Relaxed structures: F-43m ZnSe(100) on Fm-3m SrO(100)

8 cells of ZnSe(100) on 9 of SrO(100), with [001] along [011]; the film is strained by −3.2% and −3.2% in the plane and +3.8% along its normal. The learned potential PET-MAD placed the film on the substrate, for up to three pairs of terminations. DFT then relaxed up to 6 Å on each side of the interface, with the rest of the substrate held and the rest of the film rigid, and the same atoms of each slab alone.

The interface (63 O, 56 Se, 63 Sr and 56 Zn atoms), relaxed in r2SCAN+rVV10:
238
Lattice="10.9224 0 0 0 10.9224 0 0 0 50.4" pbc="T T F"
Sr 0 0 7.014
Sr 3.64 0 7.014
Sr 7.281 0 7.014
Sr 0 3.641 7.014
Sr 3.64 3.641 7.014
Sr 7.281 3.641 7.014
Sr 0 7.282 7.014
Sr 3.64 7.282 7.014
Sr 7.281 7.282 7.014
O 1.819 1.816 7.084
O 5.46 1.816 7.084
O 9.101 1.816 7.084
O 1.819 5.457 7.084
O 5.46 5.457 7.084
O 9.101 5.457 7.084
O 1.819 9.098 7.084
O 5.46 9.098 7.084
O 9.101 9.098 7.084
O 3.639 0.001 9.565
O 7.28 0.001 9.565
O 10.921 0.001 9.565
Sr 1.821 1.822 9.564
Sr 5.462 1.822 9.564
Sr 9.102 1.822 9.564
O 3.639 3.642 9.565
O 7.28 3.642 9.565
O 10.921 3.642 9.565
Sr 1.821 5.463 9.564
Sr 5.462 5.463 9.564
Sr 9.102 5.463 9.564
O 3.639 7.283 9.565
O 7.28 7.283 9.565
O 10.921 7.283 9.565
Sr 1.821 9.104 9.564
Sr 5.462 9.104 9.564
Sr 9.102 9.104 9.564
Sr 0 0 12.145
Sr 3.641 0 12.145
Sr 7.282 0 12.145
O 1.82 1.82 12.145
O 5.461 1.82 12.145
O 9.102 1.82 12.145
Sr 0 3.641 12.145
Sr 3.641 3.641 12.145
Sr 7.282 3.641 12.145
O 1.82 5.461 12.145
O 5.461 5.461 12.145
O 9.102 5.461 12.145
Sr 0 7.282 12.145
Sr 3.641 7.282 12.145
Sr 7.282 7.282 12.145
O 1.82 9.102 12.145
O 5.461 9.102 12.145
O 9.102 9.102 12.145
O 0 0 14.719
O 3.641 0 14.719
O 7.282 0 14.719
Sr 1.82 1.82 14.719
Sr 5.461 1.82 14.719
Sr 9.102 1.82 14.719
O 0 3.641 14.719
O 3.641 3.641 14.719
O 7.282 3.641 14.719
Sr 1.82 5.461 14.719
Sr 5.461 5.461 14.719
Sr 9.102 5.461 14.719
O 0 7.282 14.719
O 3.641 7.282 14.719
O 7.282 7.282 14.719
Sr 1.82 9.102 14.719
Sr 5.461 9.102 14.719
Sr 9.102 9.102 14.719
Sr 0 0 17.294
Sr 3.641 0 17.294
Sr 7.282 0 17.294
O 1.82 1.82 17.294
O 5.461 1.82 17.294
O 9.102 1.82 17.294
Sr 0 3.641 17.294
Sr 3.641 3.641 17.294
Sr 7.282 3.641 17.294
O 1.82 5.461 17.294
O 5.461 5.461 17.294
O 9.102 5.461 17.294
Sr 0 7.282 17.294
Sr 3.641 7.282 17.294
Sr 7.282 7.282 17.294
O 1.82 9.102 17.294
O 5.461 9.102 17.294
O 9.102 9.102 17.294
Sr 1.804 1.824 19.811
Sr 9.117 1.818 19.813
O 0.004 3.645 19.848
Sr 1.809 9.09 19.85
O 3.654 10.905 19.85
O 10.917 10.919 19.85
Sr 5.462 1.821 19.855
O 3.651 3.666 19.917
O 7.268 3.659 19.853
Sr 1.814 5.465 19.875
Sr 5.467 5.459 19.915
Sr 9.113 5.473 19.851
O 0 7.282 19.873
Sr 5.456 9.105 19.915
Sr 9.108 9.098 19.878
O 7.272 10.898 19.919
O 3.689 7.269 19.964
O 7.233 7.295 19.966
O 1.79 1.819 22.223
O 9.133 1.825 22.227
O 5.46 1.821 22.262
O 1.807 5.452 22.327
O 9.097 5.457 22.26
O 1.826 9.107 22.26
O 9.117 9.111 22.336
Sr 0.006 0.016 22.405
Sr 3.538 0.08 22.375
Sr 7.383 3.563 22.383
Sr 10.918 3.628 22.405
Sr 7.382 0.112 22.465
Sr 3.538 3.53 22.462
Sr 0.001 7.281 22.498
Sr 3.476 7.274 22.543
Sr 7.444 7.288 22.548
O 5.548 5.418 22.675
O 5.372 9.152 22.67
Zn 5.541 5.039 24.526
Zn 5.352 9.521 24.523
Se 4.06 0.361 25.504
Se 6.803 3.253 25.506
Se 9.24 0.699 25.582
Se 1.607 2.908 25.579
Se 9.419 6.11 25.637
Se 1.431 8.422 25.63
Zn 0.174 4.629 25.732
Se 3.839 6.152 25.69
Se 7.02 8.377 25.7
Zn 10.657 9.884 25.699
Zn 5.429 1.808 26.923
Zn 10.887 1.802 27.097
Zn 2.799 4.494 27.114
Zn 8.082 4.573 27.069
Zn 2.77 9.962 27.059
Zn 8.058 10.037 27.124
Zn 5.424 7.265 27.161
Zn 10.888 7.268 27.242
Se 1.343 0.408 28.529
Se 9.512 3.201 28.531
Se 6.737 0.499 28.553
Se 4.114 3.112 28.552
Se 1.353 5.837 28.603
Se 6.779 5.888 28.619
Se 4.07 8.646 28.615
Se 9.503 8.694 28.608
Zn 2.694 1.801 30.019
Zn 8.159 1.808 30.02
Zn 5.412 4.511 30.045
Zn 2.703 7.269 30.044
Zn 8.15 7.263 30.045
Zn 5.439 10.02 30.044
Zn 10.866 4.514 30.054
Zn 10.912 10.02 30.054
Se 4.061 0.44 31.502
Se 9.522 0.44 31.502
Se 1.331 3.17 31.502
Se 6.792 3.17 31.502
Se 4.061 5.901 31.502
Se 9.522 5.901 31.502
Se 1.331 8.632 31.502
Se 6.792 8.632 31.502
Zn 5.426 1.805 32.967
Zn 10.888 1.805 32.967
Zn 2.696 4.536 32.967
Zn 8.157 4.536 32.967
Zn 5.426 7.266 32.967
Zn 10.888 7.266 32.967
Zn 2.696 9.997 32.967
Zn 8.157 9.997 32.967
Se 1.331 0.44 34.431
Se 6.792 0.44 34.431
Se 4.061 3.17 34.431
Se 9.522 3.17 34.431
Se 1.331 5.901 34.431
Se 6.792 5.901 34.431
Se 4.061 8.632 34.431
Se 9.522 8.632 34.431
Zn 2.696 1.805 35.895
Zn 8.157 1.805 35.895
Zn 5.426 4.536 35.895
Zn 10.888 4.536 35.895
Zn 2.696 7.266 35.895
Zn 8.157 7.266 35.895
Zn 5.426 9.997 35.895
Zn 10.888 9.997 35.895
Se 4.061 0.44 37.359
Se 9.522 0.44 37.359
Se 1.331 3.17 37.359
Se 6.792 3.17 37.359
Se 4.061 5.901 37.359
Se 9.522 5.901 37.359
Se 1.331 8.632 37.359
Se 6.792 8.632 37.359
Zn 5.426 1.805 38.824
Zn 10.888 1.805 38.824
Zn 2.696 4.536 38.824
Zn 8.157 4.536 38.824
Zn 5.426 7.266 38.824
Zn 10.888 7.266 38.824
Zn 2.696 9.997 38.824
Zn 8.157 9.997 38.824
Se 1.338 0.428 40.285
Se 6.8 0.428 40.285
Se 4.051 3.178 40.285
Se 9.512 3.178 40.285
Se 1.338 5.889 40.285
Se 6.8 5.889 40.285
Se 4.051 8.64 40.285
Se 9.512 8.64 40.285
Zn 2.694 1.805 41.763
Zn 8.155 1.805 41.763
Zn 5.424 4.535 41.764
Zn 10.885 4.535 41.764
Zn 2.694 7.266 41.763
Zn 8.155 7.266 41.763
Zn 5.424 9.996 41.764
Zn 10.885 9.996 41.764
Se 4.267 0.646 43.278
Se 9.728 0.646 43.278
Se 1.127 2.966 43.277
Se 6.588 2.966 43.277
Se 4.267 6.108 43.278
Se 9.728 6.108 43.278
Se 1.127 8.427 43.277
Se 6.588 8.427 43.277
Zn 2.696 4.538 43.432
Zn 8.157 4.538 43.432
Zn 2.696 10 43.432
Zn 8.157 10 43.432

The strained slab of F-43m ZnSe(100) alone (56 Se and 56 Zn atoms), relaxed in r2SCAN+rVV10:
112
Lattice="10.9224 0 0 0 10.9224 0 0 0 32" pbc="T T F"
Zn 5.419 4.538 7.005
Zn 10.881 4.54 7.005
Zn 5.42 10 7.004
Zn 10.883 10.003 7.004
Se 3.85 0.648 7.157
Se 9.312 0.649 7.158
Se 1.528 2.968 7.156
Se 6.989 2.966 7.155
Se 3.851 6.11 7.158
Se 9.312 6.11 7.159
Se 1.53 8.429 7.155
Se 6.991 8.427 7.154
Zn 5.423 1.804 8.67
Zn 10.884 1.805 8.67
Zn 2.692 4.535 8.668
Zn 8.153 4.535 8.668
Zn 5.424 7.266 8.67
Zn 10.885 7.267 8.67
Zn 2.693 9.997 8.668
Zn 8.153 9.996 8.668
Se 1.314 0.426 10.148
Se 6.775 0.425 10.148
Se 4.069 3.183 10.149
Se 9.531 3.183 10.149
Se 1.314 5.887 10.149
Se 6.775 5.886 10.149
Se 4.071 8.645 10.149
Se 9.532 8.645 10.15
Zn 2.693 1.804 11.595
Zn 8.154 1.803 11.595
Zn 5.423 4.534 11.618
Zn 10.885 4.534 11.618
Zn 2.693 7.265 11.595
Zn 8.154 7.265 11.595
Zn 5.424 9.996 11.618
Zn 10.886 9.996 11.618
Se 4.056 0.437 13.066
Se 9.517 0.437 13.066
Se 1.325 3.167 13.066
Se 6.787 3.167 13.066
Se 4.056 5.898 13.066
Se 9.517 5.898 13.066
Se 1.325 8.629 13.066
Se 6.787 8.629 13.066
Zn 5.421 1.802 14.531
Zn 10.882 1.802 14.531
Zn 2.691 4.533 14.531
Zn 8.152 4.533 14.531
Zn 5.421 7.263 14.531
Zn 10.882 7.263 14.531
Zn 2.691 9.994 14.531
Zn 8.152 9.994 14.531
Se 1.325 0.437 15.995
Se 6.787 0.437 15.995
Se 4.056 3.167 15.995
Se 9.517 3.167 15.995
Se 1.325 5.898 15.995
Se 6.787 5.898 15.995
Se 4.056 8.629 15.995
Se 9.517 8.629 15.995
Zn 2.691 1.802 17.459
Zn 8.152 1.802 17.459
Zn 5.421 4.533 17.459
Zn 10.882 4.533 17.459
Zn 2.691 7.263 17.459
Zn 8.152 7.263 17.459
Zn 5.421 9.994 17.459
Zn 10.882 9.994 17.459
Se 4.056 0.437 18.923
Se 9.517 0.437 18.923
Se 1.325 3.167 18.923
Se 6.787 3.167 18.923
Se 4.056 5.898 18.923
Se 9.517 5.898 18.923
Se 1.325 8.629 18.923
Se 6.787 8.629 18.923
Zn 5.421 1.802 20.388
Zn 10.882 1.802 20.388
Zn 2.691 4.533 20.388
Zn 8.152 4.533 20.388
Zn 5.421 7.263 20.388
Zn 10.882 7.263 20.388
Zn 2.691 9.994 20.388
Zn 8.152 9.994 20.388
Se 1.333 0.425 21.849
Se 6.794 0.425 21.849
Se 4.046 3.175 21.849
Se 9.507 3.175 21.849
Se 1.333 5.886 21.849
Se 6.794 5.886 21.849
Se 4.046 8.636 21.849
Se 9.507 8.636 21.849
Zn 2.689 1.802 23.327
Zn 8.15 1.802 23.327
Zn 5.419 4.532 23.328
Zn 10.88 4.532 23.328
Zn 2.689 7.263 23.327
Zn 8.15 7.263 23.327
Zn 5.419 9.993 23.328
Zn 10.88 9.993 23.328
Se 4.262 0.643 24.842
Se 9.723 0.643 24.842
Se 1.122 2.963 24.841
Se 6.583 2.963 24.841
Se 4.262 6.105 24.842
Se 9.723 6.105 24.842
Se 1.122 8.424 24.841
Se 6.583 8.424 24.841
Zn 2.691 4.535 24.996
Zn 8.152 4.535 24.996
Zn 2.691 9.997 24.996
Zn 8.152 9.997 24.996

The interface (63 O, 56 Se, 63 Sr and 56 Zn atoms), relaxed in r2SCAN+rVV10:
238
Lattice="10.9224 0 0 0 10.9224 0 0 0 53.76" pbc="T T F"
Sr 0 0 7.193
Sr 3.64 0 7.193
Sr 7.281 0 7.193
Sr 0 3.641 7.193
Sr 3.64 3.641 7.193
Sr 7.281 3.641 7.193
Sr 0 7.282 7.193
Sr 3.64 7.282 7.193
Sr 7.281 7.282 7.193
O 1.819 1.816 7.264
O 5.46 1.816 7.264
O 9.101 1.816 7.264
O 1.819 5.457 7.264
O 5.46 5.457 7.264
O 9.101 5.457 7.264
O 1.819 9.098 7.264
O 5.46 9.098 7.264
O 9.101 9.098 7.264
O 3.639 0.001 9.744
O 7.28 0.001 9.744
O 10.921 0.001 9.744
Sr 1.821 1.822 9.743
Sr 5.462 1.822 9.743
Sr 9.102 1.822 9.743
O 3.639 3.642 9.744
O 7.28 3.642 9.744
O 10.921 3.642 9.744
Sr 1.821 5.463 9.743
Sr 5.462 5.463 9.743
Sr 9.102 5.463 9.743
O 3.639 7.283 9.744
O 7.28 7.283 9.744
O 10.921 7.283 9.744
Sr 1.821 9.104 9.743
Sr 5.462 9.104 9.743
Sr 9.102 9.104 9.743
Sr 0 0 12.324
Sr 3.641 0 12.324
Sr 7.282 0 12.324
O 1.82 1.82 12.324
O 5.461 1.82 12.324
O 9.102 1.82 12.324
Sr 0 3.641 12.324
Sr 3.641 3.641 12.324
Sr 7.282 3.641 12.324
O 1.82 5.461 12.324
O 5.461 5.461 12.324
O 9.102 5.461 12.324
Sr 0 7.282 12.324
Sr 3.641 7.282 12.324
Sr 7.282 7.282 12.324
O 1.82 9.102 12.324
O 5.461 9.102 12.324
O 9.102 9.102 12.324
O 0 0 14.899
O 3.641 0 14.899
O 7.282 0 14.899
Sr 1.82 1.82 14.899
Sr 5.461 1.82 14.899
Sr 9.102 1.82 14.899
O 0 3.641 14.899
O 3.641 3.641 14.899
O 7.282 3.641 14.899
Sr 1.82 5.461 14.899
Sr 5.461 5.461 14.899
Sr 9.102 5.461 14.899
O 0 7.282 14.899
O 3.641 7.282 14.899
O 7.282 7.282 14.899
Sr 1.82 9.102 14.899
Sr 5.461 9.102 14.899
Sr 9.102 9.102 14.899
Sr 0 0 17.473
Sr 3.641 0 17.473
Sr 7.282 0 17.473
O 1.82 1.82 17.473
O 5.461 1.82 17.473
O 9.102 1.82 17.473
Sr 0 3.641 17.473
Sr 3.641 3.641 17.473
Sr 7.282 3.641 17.473
O 1.82 5.461 17.473
O 5.461 5.461 17.473
O 9.102 5.461 17.473
Sr 0 7.282 17.473
Sr 3.641 7.282 17.473
Sr 7.282 7.282 17.473
O 1.82 9.102 17.473
O 5.461 9.102 17.473
O 9.102 9.102 17.473
Sr 1.822 1.819 20.043
Sr 5.463 5.46 20.047
Sr 9.104 9.1 20.047
O 0.003 0.001 20.073
O 3.642 -0.001 20.073
Sr 5.466 1.815 20.052
Sr 9.1 1.824 20.051
O 0.002 3.639 20.073
O 3.639 3.638 20.072
O 7.282 3.643 20.083
Sr 1.816 5.463 20.051
Sr 9.105 5.457 20.057
O 3.645 7.279 20.082
O 7.283 7.28 20.083
O 10.92 7.281 20.083
Sr 1.826 9.098 20.053
Sr 5.46 9.103 20.052
O 7.284 10.918 20.082
O 1.824 1.816 22.545
O 5.468 1.81 22.53
O 9.099 1.82 22.529
O 1.819 5.465 22.528
O 5.472 5.466 22.525
O 9.101 5.462 22.55
O 1.829 9.095 22.53
O 5.468 9.095 22.538
O 9.096 9.092 22.526
Sr 0.011 0.007 22.59
Sr 3.637 0.004 22.623
Sr 7.296 0.008 22.622
Sr 0.008 3.632 22.621
Sr 3.633 3.631 22.588
Sr 7.271 3.629 22.63
Sr 0.011 7.291 22.629
Sr 3.633 7.266 22.623
Sr 7.285 7.277 22.61
Se 4.765 4.587 25.533
Se 9.722 4.795 25.532
Se 4.917 9.602 25.485
Se 9.916 9.756 25.521
Zn 3.695 3.493 27.276
Zn 9.065 3.46 27.309
Zn 0.131 5.447 27.313
Zn 3.649 8.9 27.301
Zn 0.088 10.814 27.275
Zn 5.618 10.862 27.305
Zn 5.712 5.531 27.399
Zn 8.986 8.801 27.393
Se 10.081 1.703 28.644
Se 1.886 4.425 28.644
Se 4.614 1.698 28.655
Se 1.886 9.896 28.652
Se 7.354 4.42 28.77
Se 4.6 7.18 28.761
Se 10.089 7.157 28.77
Se 7.333 9.905 28.762
Zn 0.544 3.042 30.148
Zn 3.221 0.363 30.152
Zn 8.711 0.382 30.182
Zn 5.976 3.025 30.192
Zn 3.204 5.798 30.182
Zn 8.7 5.809 30.229
Zn 0.562 8.533 30.192
Zn 5.988 8.52 30.227
Se 1.882 1.704 31.647
Se 4.603 4.427 31.636
Se 10.097 4.412 31.641
Se 4.593 9.915 31.642
Se 10.082 9.905 31.637
Se 7.346 1.701 31.668
Se 1.885 7.163 31.668
Se 7.344 7.165 31.683
Zn 0.518 0.338 33.115
Zn 5.979 0.338 33.115
Zn 3.248 3.068 33.115
Zn 8.71 3.068 33.115
Zn 0.518 5.799 33.115
Zn 5.979 5.799 33.115
Zn 3.248 8.53 33.115
Zn 8.71 8.53 33.115
Se 4.614 1.703 34.579
Se 10.075 1.703 34.579
Se 1.883 4.434 34.579
Se 7.344 4.434 34.579
Se 4.614 7.164 34.579
Se 10.075 7.164 34.579
Se 1.883 9.895 34.579
Se 7.344 9.895 34.579
Zn 3.248 0.338 36.043
Zn 8.71 0.338 36.043
Zn 0.518 3.068 36.043
Zn 5.979 3.068 36.043
Zn 3.248 5.799 36.043
Zn 8.71 5.799 36.043
Zn 0.518 8.53 36.043
Zn 5.979 8.53 36.043
Se 1.883 1.703 37.508
Se 7.344 1.703 37.508
Se 4.614 4.434 37.508
Se 10.075 4.434 37.508
Se 1.883 7.164 37.508
Se 7.344 7.164 37.508
Se 4.614 9.895 37.508
Se 10.075 9.895 37.508
Zn 0.518 0.338 38.972
Zn 5.979 0.338 38.972
Zn 3.248 3.068 38.972
Zn 8.71 3.068 38.972
Zn 0.518 5.799 38.972
Zn 5.979 5.799 38.972
Zn 3.248 8.53 38.972
Zn 8.71 8.53 38.972
Se 4.614 1.703 40.436
Se 10.075 1.703 40.436
Se 1.883 4.434 40.436
Se 7.344 4.434 40.436
Se 4.614 7.164 40.436
Se 10.075 7.164 40.436
Se 1.883 9.895 40.436
Se 7.344 9.895 40.436
Zn 3.26 0.352 41.895
Zn 8.721 0.352 41.895
Zn 0.504 3.057 41.896
Zn 5.965 3.057 41.896
Zn 3.26 5.813 41.895
Zn 8.721 5.813 41.895
Zn 0.504 8.518 41.896
Zn 5.965 8.518 41.896
Se 1.885 1.705 43.373
Se 7.346 1.705 43.373
Se 4.612 4.435 43.373
Se 10.074 4.435 43.373
Se 1.885 7.166 43.373
Se 7.346 7.166 43.373
Se 4.612 9.896 43.373
Se 10.074 9.896 43.373
Zn 0.842 0.017 44.763
Zn 6.304 0.017 44.763
Zn 2.928 3.394 44.766
Zn 8.389 3.394 44.766
Zn 0.842 5.478 44.763
Zn 6.304 5.478 44.763
Zn 2.928 8.855 44.766
Zn 8.389 8.855 44.766
Se 1.878 4.429 46.51
Se 7.34 4.429 46.51
Se 1.878 9.89 46.51
Se 7.34 9.89 46.51

The strained slab of F-43m ZnSe(100) alone (56 Se and 56 Zn atoms), relaxed in r2SCAN+rVV10:
112
Lattice="10.9224 0 0 0 10.9224 0 0 0 34.56" pbc="T T F"
Se 4.613 4.434 6.79
Se 10.074 4.434 6.79
Se 4.613 9.895 6.79
Se 10.074 9.895 6.79
Zn 3.587 3.404 8.556
Zn 9.048 3.404 8.556
Zn 0.181 5.459 8.557
Zn 5.642 5.458 8.558
Zn 3.587 8.865 8.556
Zn 9.048 8.865 8.556
Zn 0.181 10.919 8.558
Zn 5.642 10.919 8.558
Se 4.613 1.7 9.952
Se 10.074 1.7 9.952
Se 1.883 4.43 9.953
Se 7.344 4.43 9.953
Se 4.613 7.162 9.952
Se 10.074 7.162 9.952
Se 1.883 9.891 9.953
Se 7.344 9.891 9.953
Zn 3.231 0.352 11.428
Zn 8.692 0.352 11.428
Zn 0.536 3.046 11.428
Zn 5.997 3.046 11.428
Zn 3.231 5.813 11.428
Zn 8.692 5.813 11.428
Zn 0.536 8.507 11.428
Zn 5.997 8.507 11.428
Se 1.883 1.698 12.902
Se 7.344 1.698 12.902
Se 4.613 4.429 12.876
Se 10.074 4.429 12.876
Se 1.883 7.159 12.902
Se 7.344 7.159 12.902
Se 4.613 9.89 12.876
Se 10.074 9.89 12.876
Zn 0.518 0.332 14.35
Zn 5.979 0.332 14.35
Zn 3.248 3.063 14.35
Zn 8.71 3.063 14.35
Zn 0.518 5.793 14.35
Zn 5.979 5.793 14.35
Zn 3.248 8.524 14.35
Zn 8.71 8.524 14.35
Se 4.614 1.697 15.814
Se 10.075 1.697 15.814
Se 1.883 4.428 15.814
Se 7.344 4.428 15.814
Se 4.614 7.159 15.814
Se 10.075 7.159 15.814
Se 1.883 9.889 15.814
Se 7.344 9.889 15.814
Zn 3.248 0.332 17.278
Zn 8.71 0.332 17.278
Zn 0.518 3.063 17.278
Zn 5.979 3.063 17.278
Zn 3.248 5.793 17.278
Zn 8.71 5.793 17.278
Zn 0.518 8.524 17.278
Zn 5.979 8.524 17.278
Se 1.883 1.697 18.743
Se 7.344 1.697 18.743
Se 4.614 4.428 18.743
Se 10.075 4.428 18.743
Se 1.883 7.159 18.743
Se 7.344 7.159 18.743
Se 4.614 9.889 18.743
Se 10.075 9.889 18.743
Zn 0.518 0.332 20.207
Zn 5.979 0.332 20.207
Zn 3.248 3.063 20.207
Zn 8.71 3.063 20.207
Zn 0.518 5.793 20.207
Zn 5.979 5.793 20.207
Zn 3.248 8.524 20.207
Zn 8.71 8.524 20.207
Se 4.614 1.697 21.671
Se 10.075 1.697 21.671
Se 1.883 4.428 21.671
Se 7.344 4.428 21.671
Se 4.614 7.159 21.671
Se 10.075 7.159 21.671
Se 1.883 9.889 21.671
Se 7.344 9.889 21.671
Zn 3.26 0.346 23.13
Zn 8.721 0.346 23.13
Zn 0.504 3.051 23.131
Zn 5.965 3.051 23.131
Zn 3.26 5.807 23.13
Zn 8.721 5.807 23.13
Zn 0.504 8.512 23.131
Zn 5.965 8.512 23.131
Se 1.885 1.699 24.608
Se 7.346 1.699 24.608
Se 4.612 4.429 24.608
Se 10.074 4.429 24.608
Se 1.885 7.16 24.608
Se 7.346 7.16 24.608
Se 4.612 9.89 24.608
Se 10.074 9.89 24.608
Zn 0.842 0.011 25.998
Zn 6.304 0.011 25.998
Zn 2.928 3.388 26.001
Zn 8.389 3.388 26.001
Zn 0.842 5.473 25.998
Zn 6.304 5.473 25.998
Zn 2.928 8.849 26.001
Zn 8.389 8.849 26.001
Se 1.878 4.423 27.745
Se 7.34 4.423 27.745
Se 1.878 9.884 27.745
Se 7.34 9.884 27.745
